Relaxed structures from a DFT study of an O vacancy near the interface of amorphous Al2O3 on ZnO(11-20)

They can include metastable forms and reference structures, such as a clean host or a free molecule. Learned potentials proposed many of the starting structures, and made any amorphous part.

A reaction's end (Al50HO138Zn64, charge +1), relaxed in r2SCAN:
253
Lattice="11.2082 0 0 0 10.4233 0 0 0 24.4161" pbc="T T T"
Zn 7.54 2.715 0.263
O 3.941 7.178 0.514
O 9.674 1.755 0.596
Zn 3.827 5.177 0.627
O 7.564 10.072 0.606
Zn 9.557 10.22 0.608
O 7.553 4.63 0.689
O 3.781 2.091 0.846
Zn 1.863 2.633 0.806
O 1.869 4.632 0.762
O 9.467 7.293 0.846
Zn 1.991 7.922 0.797
Zn 7.634 7.957 0.837
O 1.994 9.822 0.817
Zn 3.737 0.084 0.938
Zn 9.31 5.263 0.947
O 6.723 2.094 2.186
Zn 6.64 5.211 2.249
Zn 6.727 0.139 2.317
Zn 10.344 2.526 2.27
O 4.731 4.654 2.288
Zn 4.823 7.812 2.266
O 4.875 9.802 2.336
O 1.036 1.969 2.396
Zn 4.88 2.688 2.401
O 10.406 4.524 2.374
O 1.12 7.182 2.447
O 6.678 7.208 2.36
Zn 10.475 7.821 2.445
O 10.38 9.777 2.358
Zn 1.031 10.403 2.367
Zn 1.034 5.23 2.478
O 3.902 1.957 3.943
O 9.472 1.957 3.939
Zn 7.613 2.619 3.854
O 7.585 4.592 3.911
O 3.905 7.201 3.912
O 7.61 9.784 3.904
Zn 2.024 2.56 3.994
O 2.025 4.541 4.006
Zn 3.872 5.224 3.956
Zn 9.458 5.163 4.003
O 9.484 7.144 4.009
Zn 2.041 7.829 4.046
Zn 7.618 7.8 3.974
O 2.024 9.799 3.997
Zn 3.9 10.396 3.96
Zn 9.476 10.402 3.98
O 6.707 1.941 5.501
Zn 6.689 5.177 5.54
Zn 6.704 10.383 5.545
O 1.09 1.929 5.612
Zn 10.428 2.545 5.553
Zn 4.841 2.568 5.56
O 4.819 4.549 5.553
O 10.43 4.525 5.595
Zn 1.083 5.159 5.617
O 1.097 7.138 5.643
O 6.696 7.152 5.598
Zn 4.832 7.776 5.561
Zn 10.431 7.763 5.614
O 10.42 9.743 5.595
O 4.836 9.751 5.563
Zn 1.078 10.375 5.612
Zn 7.655 2.526 7.116
O 7.645 4.506 7.134
O 3.908 1.911 7.168
O 9.52 1.893 7.191
Zn 2.038 2.525 7.228
O 2.035 4.504 7.215
Zn 3.896 5.142 7.177
Zn 9.512 5.125 7.226
O 3.902 7.119 7.188
O 9.51 7.104 7.235
Zn 7.643 7.746 7.21
O 2.026 9.715 7.218
O 7.638 9.719 7.154
Zn 9.504 10.335 7.24
Zn 3.892 10.355 7.168
Zn 2.033 7.739 7.263
O 6.737 1.875 8.749
Zn 6.712 5.127 8.728
Zn 4.874 2.518 8.761
Zn 10.471 2.465 8.802
O 10.451 4.45 8.844
O 4.846 4.502 8.797
Zn 1.099 5.09 8.825
Zn 4.833 7.733 8.805
Zn 10.465 7.718 8.837
O 4.84 9.703 8.771
Zn 1.086 10.317 8.831
Zn 6.714 10.317 8.781
O 1.139 1.873 8.871
O 1.124 7.068 8.91
O 6.704 7.101 8.85
O 10.433 9.691 8.87
Zn 7.727 2.467 10.313
O 7.654 4.451 10.31
O 9.586 1.801 10.449
O 3.971 1.872 10.376
O 2.072 4.417 10.413
Zn 3.914 5.12 10.392
O 9.541 7.026 10.426
Zn 7.687 7.7 10.433
O 1.993 9.658 10.443
O 7.689 9.664 10.358
Zn 3.858 10.31 10.351
Zn 2.094 2.401 10.511
Zn 9.524 5.051 10.46
O 3.916 7.094 10.451
Zn 2.031 7.695 10.525
Zn 9.574 10.209 10.585
Zn 6.717 5.096 11.909
O 4.914 9.718 11.908
O 6.761 1.843 11.978
Zn 10.614 2.361 12.014
Zn 4.848 2.494 12.022
Zn 6.797 10.229 12.025
O 10.502 4.394 12.15
O 4.832 4.513 12.09
Zn 1.226 4.866 12.061
Zn 4.885 7.731 12.063
O 1.269 1.761 12.219
O 6.761 7.057 12.204
Zn 10.211 7.457 12.241
Zn 1.102 10.206 12.162
O 10.451 9.502 12.265
O 1.157 7.026 12.39
O 7.9 4.192 13.127
O 7.978 9.297 13.249
O 2.638 9.432 13.204
O 3.746 1.64 13.364
O 9.265 1.639 13.395
Al 7.69 2.473 13.362
O 3.758 6.813 13.425
O 2.401 4.215 13.505
Al 4.145 10.342 13.462
Al 9.49 4.866 13.614
Al 3.981 5.05 13.613
H 0.581 6.128 13.613
Al 7.893 7.553 13.559
Al 2.296 7.79 13.621
Al 2.177 2.255 13.984
Al 9.524 9.901 13.966
O 0.561 2.915 14.447
O 0.218 5.755 14.464
O 5.467 10.002 14.486
O 11.029 0.286 14.58
O 6.73 2.021 14.755
Al 10.341 1.99 14.819
O 4.943 4.311 14.893
O 9.762 8.293 14.934
O 9.511 3.841 15.076
O 1.342 8.245 15.133
O 7.459 7.17 15.228
Al 6.769 0.284 15.347
Al 1.366 4.39 15.291
Al 11.103 7.275 15.398
O 8.543 0.074 15.518
O 2.341 0.677 15.482
O 2.773 5.627 15.739
Al 1 10.004 15.673
O 2.558 3.084 15.822
Al 6.127 3.214 15.914
Al 3.815 4.241 16.318
O 4.932 7.726 16.321
O 6.87 4.812 16.409
Al 6.247 6.491 16.431
Al 8.742 7.631 16.481
O 10.148 1.902 16.59
Al 10.07 3.661 16.742
Al 3.166 1.585 16.834
O 0.421 4.474 16.842
O 10.238 6.639 16.757
O 4.662 2.732 16.948
O 6.325 0.008 17.036
Al 3.447 6.812 17.014
Al 9.49 0.245 17.075
O 11.197 9.852 17.181
O 7.237 2.564 17.287
O 4.605 5.457 17.509
Al 5.025 9.14 17.588
O 3.828 0.036 17.692
O 1.73 6.889 17.735
O 7.37 7.026 17.729
O 8.944 8.924 17.737
Al 7.485 4.192 17.912
Al 0.217 5.947 18.042
O 9.211 4.359 18.141
Al 7 1.14 18.262
O 2.173 1.65 18.407
O 3.892 7.946 18.461
O 8.685 0.771 18.634
Al 11.041 9.061 18.815
O 2.821 4.197 18.869
Al 7.675 8.334 18.884
Al 2.815 0.152 19.138
Al 1.356 3.077 19.14
Al 4.55 4.525 19.056
O 6.165 9.246 19.147
O 6.314 4.156 19.233
O 10.721 7.323 19.169
Al 2.351 7.713 19.182
O 1.598 9.29 19.299
O 10.905 2.385 19.424
O 0.401 4.745 19.393
Al 9.992 3.948 19.765
O 6.278 1.502 19.943
Al 9.696 1.269 20.114
O 10.371 9.955 20.201
O 8.648 2.794 20.309
O 2.188 6.659 20.496
O 8.154 7.783 20.479
Al 5.702 10.307 20.501
Al 6.982 3.133 20.578
O 3.897 10.337 20.615
Al 2.384 4.837 20.706
Al 9.793 6.99 20.673
O 4.241 4.758 20.794
O 1.826 3.076 20.89
O 9.492 5.247 20.903
O 6.892 4.408 21.823
O 11.044 7.665 21.787
O 6.646 9.678 21.85
O 1.382 0.188 22.035
O 10.131 1.176 21.985
Al 10.883 9.929 21.966
Al 5.308 5.107 22.141
O 5.466 6.868 22.146
Al 7.108 7.812 22.119
Al 1.663 1.99 22.215
Al 1.609 7.117 22.161
Al 3.135 10.132 22.33
O 1.858 5.296 22.386
Al 8.675 4.959 22.517
O 2.94 8.296 22.524
O 3.318 1.589 22.715
O 8.504 6.82 22.751
O 8.793 3.308 23.101
Al 10.124 2.273 23.38
Al 4.582 7.943 23.414
O 0.68 2.787 23.499
O 4.63 4.185 23.514
O 10.171 9.24 23.461
O 6.136 1.592 23.622
O 10.306 5.337 23.598
Al 10.236 7.385 23.57
O 4.52 9.828 23.568
Al 6.367 10.18 23.624
Al 4.562 2.407 23.68
Al 0.851 5.094 23.783
O 6.4 8.263 23.814
O 0.882 7.001 23.929

A reaction's end (Al50HO138Zn64, charge +1), relaxed in r2SCAN:
253
Lattice="11.2082 0 0 0 10.4233 0 0 0 24.4161" pbc="T T T"
Zn 7.524 2.712 0.271
O 3.929 7.176 0.534
O 9.688 1.745 0.59
Zn 3.823 5.177 0.633
O 7.566 10.07 0.604
Zn 9.561 10.21 0.595
O 7.548 4.625 0.704
Zn 1.866 2.634 0.811
O 1.865 4.628 0.766
Zn 1.975 7.923 0.785
Zn 7.639 7.954 0.85
O 1.986 9.828 0.799
O 3.782 2.094 0.863
O 9.473 7.289 0.855
Zn 3.73 0.085 0.956
Zn 9.305 5.261 0.953
O 6.726 2.104 2.19
Zn 6.73 0.148 2.313
Zn 10.345 2.537 2.261
O 4.729 4.669 2.298
Zn 6.639 5.225 2.261
Zn 4.823 7.822 2.276
O 4.878 9.813 2.345
O 10.381 9.783 2.347
O 1.036 1.978 2.399
Zn 4.885 2.703 2.41
O 10.406 4.535 2.383
O 1.123 7.196 2.449
O 6.681 7.221 2.377
Zn 1.03 10.412 2.357
Zn 1.034 5.244 2.48
Zn 10.476 7.828 2.455
O 9.474 1.981 3.934
Zn 7.616 2.647 3.855
O 7.584 4.618 3.928
O 3.912 7.226 3.929
O 7.614 9.808 3.902
Zn 3.905 0 3.966
Zn 9.48 0.003 3.963
O 3.907 1.985 3.955
Zn 2.029 2.589 3.989
O 2.023 4.57 4.018
Zn 3.872 5.249 3.968
Zn 9.459 5.188 4.008
O 9.489 7.169 4.029
Zn 7.622 7.824 3.989
Zn 2.045 7.854 4.044
O 2.031 9.823 3.985
Zn 6.709 0.002 5.536
O 6.712 1.983 5.508
Zn 10.433 2.588 5.541
O 1.094 1.97 5.609
Zn 4.846 2.611 5.568
O 4.818 4.592 5.572
O 10.431 4.567 5.605
Zn 1.089 5.197 5.635
Zn 6.691 5.214 5.559
O 1.106 7.177 5.647
O 6.707 7.191 5.621
Zn 4.841 7.814 5.574
Zn 10.439 7.798 5.633
O 4.845 9.789 5.567
O 10.434 9.777 5.57
Zn 1.089 10.416 5.598
Zn 7.661 2.579 7.122
O 7.656 9.772 7.137
O 9.528 1.948 7.183
O 3.913 1.962 7.177
Zn 2.045 2.584 7.216
O 2.036 4.562 7.244
O 7.643 4.558 7.161
Zn 3.899 5.198 7.2
Zn 9.51 5.178 7.233
O 3.92 7.176 7.213
Zn 7.657 7.799 7.229
O 2.038 9.773 7.203
Zn 3.903 10.405 7.172
Zn 9.521 10.39 7.202
O 9.525 7.158 7.273
Zn 2.046 7.797 7.259
O 6.745 1.939 8.758
Zn 4.884 2.582 8.764
Zn 10.476 2.571 8.779
O 4.841 4.561 8.821
Zn 6.71 5.183 8.764
Zn 4.885 7.788 8.817
O 10.459 9.733 8.815
O 4.861 9.761 8.769
Zn 1.105 10.395 8.816
Zn 6.726 10.382 8.753
O 1.137 1.956 8.863
O 10.455 4.55 8.856
Zn 1.12 5.163 8.874
O 1.14 7.145 8.908
O 6.757 7.156 8.885
Zn 10.472 7.757 8.88
Zn 7.7 2.572 10.337
O 7.693 9.685 10.312
O 9.56 1.911 10.407
O 3.98 1.952 10.386
O 7.652 4.547 10.355
Zn 3.926 5.165 10.443
O 2.054 9.727 10.391
Zn 3.904 10.39 10.359
Zn 9.533 10.353 10.436
Zn 2.119 2.575 10.457
O 2.045 4.565 10.51
Zn 9.536 5.089 10.506
O 4.02 7.142 10.475
Zn 7.707 7.725 10.501
Zn 2.155 7.766 10.464
O 9.594 7.097 10.583
O 4.893 9.737 11.936
O 6.76 1.827 11.97
Zn 10.63 2.362 11.978
Zn 4.869 2.512 12.049
Zn 10.605 7.839 12.05
Zn 6.766 10.239 11.957
O 1.317 1.849 12.132
O 10.477 4.353 12.102
O 4.891 4.537 12.11
Zn 6.813 5.103 12.062
Zn 4.959 7.746 12.127
O 10.507 9.797 12.072
Zn 1.225 10.308 12.106
Zn 1.113 5.107 12.199
O 1.243 7.164 12.232
O 6.86 7.081 12.318
O 7.983 4.038 13.141
O 2.619 9.443 13.226
O 7.942 9.374 13.204
O 9.298 1.505 13.402
O 3.729 1.632 13.38
Al 7.718 2.355 13.38
O 2.416 4.225 13.443
H 8.912 6.159 13.392
O 3.758 6.812 13.43
Al 4.124 10.333 13.524
Al 3.991 5.052 13.605
Al 2.281 7.782 13.588
Al 9.621 4.672 13.705
Al 7.996 7.642 13.685
Al 2.17 2.415 13.759
Al 9.562 9.983 13.765
O 9.862 8.082 14.047
O 0.08 5.526 14.32
O 0.537 2.849 14.363
O 5.437 9.919 14.53
O 11.068 0.177 14.585
O 6.761 1.897 14.775
Al 10.383 1.876 14.852
O 4.926 4.244 14.867
Al 10.986 7.097 15.026
O 9.48 3.607 15.138
O 1.242 8.101 15.051
Al 1.274 4.371 15.242
Al 6.816 0.135 15.327
O 7.532 7.257 15.373
O 8.605 10.286 15.495
O 2.417 0.364 15.707
O 2.734 5.556 15.72
Al 0.993 9.838 15.7
O 2.499 2.991 15.755
Al 6.117 3.135 15.889
Al 3.764 4.149 16.263
O 6.873 4.767 16.35
O 4.933 7.676 16.31
Al 6.202 6.423 16.462
O 10.196 1.746 16.628
O 10.243 6.729 16.573
Al 3.15 1.496 16.848
Al 10.06 3.501 16.8
O 0.363 4.428 16.826
Al 8.649 7.416 16.761
O 4.633 2.675 16.911
Al 3.428 6.752 16.982
O 6.373 10.348 17.035
Al 9.467 0.105 17.081
O 11.126 9.687 17.184
O 7.223 2.532 17.288
O 4.599 5.395 17.457
Al 5.02 9.114 17.595
O 1.739 6.852 17.737
O 3.939 0.066 17.848
O 8.806 8.826 17.797
Al 7.457 4.175 17.886
O 7.305 6.83 17.883
Al 0.218 5.925 17.965
O 9.19 4.341 18.119
Al 6.994 1.096 18.252
O 2.156 1.617 18.432
O 3.908 7.885 18.433
O 8.679 0.716 18.627
Al 11.09 9.01 18.845
O 2.805 4.178 18.859
Al 4.534 4.495 19.031
Al 7.586 8.254 18.976
Al 1.344 3.062 19.129
O 10.668 7.273 19.108
Al 2.826 0.149 19.195
O 6.291 4.12 19.212
Al 2.382 7.672 19.173
O 6.117 9.188 19.188
O 1.628 9.25 19.307
O 10.884 2.381 19.389
O 0.38 4.74 19.358
Al 9.977 3.941 19.752
O 6.277 1.466 19.94
Al 9.688 1.249 20.086
O 10.391 9.932 20.197
O 8.638 2.774 20.287
O 2.184 6.642 20.5
O 8.148 7.743 20.539
Al 5.681 10.287 20.52
Al 6.969 3.108 20.559
Al 2.377 4.821 20.701
Al 9.798 6.951 20.654
O 3.885 10.324 20.678
O 4.233 4.744 20.775
O 1.801 3.066 20.884
O 9.475 5.222 20.907
O 6.875 4.387 21.805
O 11.034 7.616 21.77
O 6.635 9.658 21.868
O 1.369 0.186 22.046
O 10.126 1.177 21.97
Al 10.874 9.935 21.965
Al 5.293 5.091 22.13
Al 1.65 1.991 22.22
O 5.452 6.851 22.166
Al 1.602 7.094 22.165
Al 7.097 7.787 22.164
O 1.857 5.276 22.386
Al 3.116 10.122 22.371
Al 8.652 4.939 22.523
O 2.923 8.281 22.546
O 3.295 1.59 22.743
O 8.475 6.782 22.802
O 8.764 3.287 23.102
Al 10.111 2.272 23.372
Al 4.568 7.933 23.432
O 10.162 9.218 23.442
O 0.665 2.804 23.494
O 4.62 4.18 23.513
O 6.121 1.582 23.633
O 10.296 5.309 23.6
Al 10.225 7.358 23.568
O 4.509 9.818 23.589
Al 6.356 10.171 23.635
Al 4.553 2.404 23.692
Al 0.841 5.059 23.778
O 6.383 8.252 23.841
O 0.868 6.98 23.926

A reaction's end (Al50HO138Zn64, charge +1), relaxed in r2SCAN:
253
Lattice="11.2082 0 0 0 10.4233 0 0 0 24.4161" pbc="T T T"
Zn 7.542 2.717 0.266
O 3.949 7.178 0.52
O 9.691 1.755 0.588
Zn 3.838 5.178 0.629
O 7.574 10.068 0.606
Zn 9.567 10.22 0.6
O 7.559 4.626 0.709
Zn 1.878 2.637 0.806
O 1.878 4.632 0.761
O 9.477 7.293 0.839
Zn 1.996 7.925 0.784
Zn 7.642 7.952 0.838
O 2.004 9.828 0.806
Zn 3.748 0.087 0.948
O 3.795 2.096 0.853
Zn 9.317 5.264 0.943
O 6.733 2.097 2.192
Zn 6.737 0.142 2.317
Zn 10.352 2.534 2.264
O 4.738 4.663 2.297
Zn 6.649 5.218 2.266
Zn 4.832 7.817 2.269
O 4.885 9.808 2.345
O 1.045 1.976 2.393
Zn 4.892 2.696 2.408
O 10.415 4.533 2.375
O 1.13 7.192 2.44
O 6.689 7.215 2.367
Zn 10.484 7.826 2.438
O 10.389 9.783 2.352
Zn 1.039 10.41 2.357
Zn 1.044 5.24 2.476
O 9.48 1.97 3.934
Zn 7.621 2.632 3.857
O 7.591 4.604 3.934
O 3.917 7.214 3.919
O 7.618 9.797 3.91
O 3.91 1.973 3.951
Zn 2.032 2.576 3.989
O 2.031 4.558 4.013
Zn 3.88 5.237 3.967
Zn 9.467 5.176 4.002
O 9.493 7.157 4.005
Zn 2.051 7.844 4.036
Zn 7.627 7.811 3.982
O 2.033 9.814 3.99
Zn 3.909 10.411 3.966
Zn 9.485 10.415 3.972
O 6.714 1.96 5.507
Zn 10.434 2.565 5.548
Zn 6.712 10.401 5.548
O 1.096 1.952 5.609
Zn 4.847 2.589 5.567
O 10.435 4.545 5.6
O 4.824 4.57 5.572
Zn 1.092 5.18 5.627
Zn 6.696 5.194 5.564
O 1.107 7.159 5.633
O 6.707 7.17 5.609
Zn 4.843 7.796 5.566
Zn 10.441 7.783 5.608
O 4.844 9.772 5.571
O 10.427 9.764 5.589
Zn 1.085 10.398 5.602
Zn 7.658 2.55 7.12
O 3.915 1.94 7.177
O 9.521 1.917 7.185
Zn 2.045 2.559 7.219
O 2.041 4.538 7.236
O 7.643 4.531 7.176
Zn 3.904 5.173 7.2
Zn 9.515 5.153 7.227
O 3.919 7.15 7.198
O 9.516 7.13 7.227
Zn 2.048 7.772 7.247
Zn 7.648 7.764 7.226
O 2.033 9.749 7.21
O 7.642 9.74 7.162
Zn 3.899 10.382 7.177
Zn 9.509 10.358 7.232
O 6.734 1.907 8.756
Zn 10.472 2.5 8.791
Zn 4.871 2.555 8.772
O 4.842 4.539 8.836
O 10.445 4.482 8.848
Zn 6.717 5.143 8.777
Zn 10.478 7.748 8.823
Zn 4.85 7.762 8.819
O 4.842 9.736 8.785
Zn 6.714 10.345 8.781
Zn 1.089 10.367 8.818
O 1.142 1.925 8.864
Zn 1.1 5.127 8.852
O 1.135 7.106 8.879
O 6.722 7.118 8.876
O 10.439 9.722 8.862
Zn 7.734 2.467 10.314
O 9.585 1.814 10.431
O 3.965 1.925 10.389
O 7.662 4.457 10.398
Zn 3.871 5.158 10.42
O 9.545 7.06 10.412
O 2.001 9.719 10.42
O 7.677 9.701 10.371
Zn 3.86 10.359 10.366
Zn 2.091 2.502 10.491
O 2.016 4.503 10.491
Zn 9.534 5.093 10.466
O 3.943 7.131 10.462
Zn 7.697 7.737 10.46
Zn 2.052 7.754 10.484
Zn 9.572 10.225 10.572
Zn 6.677 5.166 11.893
O 4.887 9.753 11.938
O 6.777 1.892 12.002
Zn 10.626 2.369 11.984
Zn 4.845 2.505 12.042
Zn 6.766 10.237 12.036
O 10.454 4.362 12.126
O 4.836 4.53 12.104
Zn 4.877 7.763 12.103
Zn 1.109 10.217 12.148
O 1.278 1.785 12.176
Zn 1.161 5.11 12.162
O 1.158 7.14 12.232
O 6.781 7.088 12.245
Zn 10.29 7.466 12.212
O 10.442 9.538 12.253
O 2.604 9.422 13.205
O 7.957 9.327 13.262
O 3.714 1.643 13.372
O 9.281 1.659 13.386
Al 7.696 2.422 13.411
O 2.402 4.215 13.45
O 7.76 4.26 13.368
O 3.708 6.806 13.416
Al 4.089 10.342 13.518
Al 3.964 5.054 13.623
Al 7.968 7.575 13.59
Al 2.222 7.769 13.569
Al 9.851 4.905 13.733
Al 2.151 2.391 13.801
Al 9.534 9.886 13.946
H 7.479 4.576 14.252
O 0.527 2.908 14.39
O 0.197 5.634 14.406
O 5.44 9.989 14.502
O 11.043 0.241 14.593
Al 10.36 1.933 14.83
O 6.722 1.98 14.78
O 4.919 4.259 14.884
O 9.699 8.224 14.856
O 9.488 3.801 15.101
O 1.273 8.168 15.082
O 7.446 7.106 15.226
Al 11.057 7.148 15.244
Al 6.779 0.223 15.34
Al 1.322 4.388 15.281
O 8.562 0.073 15.492
O 2.406 0.454 15.623
O 2.759 5.58 15.733
Al 0.992 9.907 15.694
O 2.521 3.015 15.76
Al 6.076 3.132 15.956
Al 3.766 4.179 16.299
O 6.881 4.747 16.32
O 4.94 7.702 16.31
Al 6.219 6.432 16.433
Al 8.736 7.556 16.471
O 10.163 1.851 16.597
O 10.256 6.617 16.709
Al 3.144 1.515 16.84
Al 10.079 3.603 16.768
O 0.43 4.416 16.871
O 4.617 2.694 16.954
Al 3.453 6.781 16.994
O 6.346 10.398 17.03
Al 9.476 0.181 17.074
O 11.161 9.785 17.2
O 7.213 2.548 17.312
O 4.631 5.419 17.46
Al 5.034 9.121 17.596
O 1.754 6.875 17.738
O 8.823 8.886 17.659
O 3.905 0.049 17.796
O 7.368 6.883 17.751
Al 7.482 4.206 17.88
Al 0.226 5.946 18.015
O 9.207 4.342 18.131
Al 7.01 1.103 18.267
O 2.167 1.631 18.421
O 3.931 7.894 18.453
O 8.699 0.737 18.633
O 2.825 4.197 18.835
Al 11.119 9.056 18.848
Al 7.652 8.255 18.865
Al 4.553 4.518 19.035
Al 1.357 3.08 19.115
O 10.715 7.329 19.141
Al 2.845 0.167 19.186
O 6.315 4.155 19.21
Al 2.396 7.693 19.179
O 6.172 9.206 19.151
O 1.651 9.274 19.313
O 10.905 2.393 19.402
O 0.405 4.758 19.394
Al 9.993 3.949 19.757
O 6.291 1.48 19.941
Al 9.707 1.267 20.1
O 10.407 9.957 20.2
O 8.655 2.786 20.301
O 2.201 6.656 20.499
O 8.159 7.761 20.471
Al 5.716 10.284 20.5
Al 6.986 3.126 20.554
Al 2.38 4.834 20.694
Al 9.804 6.983 20.655
O 3.917 10.33 20.656
O 4.24 4.751 20.774
O 1.834 3.072 20.869
O 9.491 5.244 20.895
O 6.891 4.399 21.803
O 11.05 7.645 21.777
O 6.661 9.666 21.854
O 1.392 0.196 22.037
O 10.142 1.185 21.978
Al 10.895 9.943 21.969
Al 5.307 5.101 22.125
O 5.468 6.862 22.144
Al 7.113 7.803 22.119
Al 1.673 2.002 22.21
Al 1.616 7.109 22.162
O 1.864 5.286 22.38
Al 3.142 10.133 22.354
Al 8.675 4.956 22.506
O 2.943 8.293 22.536
O 3.32 1.596 22.729
O 8.503 6.811 22.755
O 8.788 3.309 23.101
Al 10.128 2.283 23.373
Al 4.589 7.939 23.418
O 0.684 2.808 23.487
O 4.638 4.187 23.508
O 10.184 9.236 23.451
O 6.143 1.587 23.628
O 10.31 5.33 23.591
Al 10.243 7.376 23.561
O 4.53 9.825 23.579
Al 6.376 10.175 23.626
Al 4.573 2.409 23.684
Al 0.855 5.075 23.775
O 6.405 8.255 23.817
O 0.887 6.991 23.924
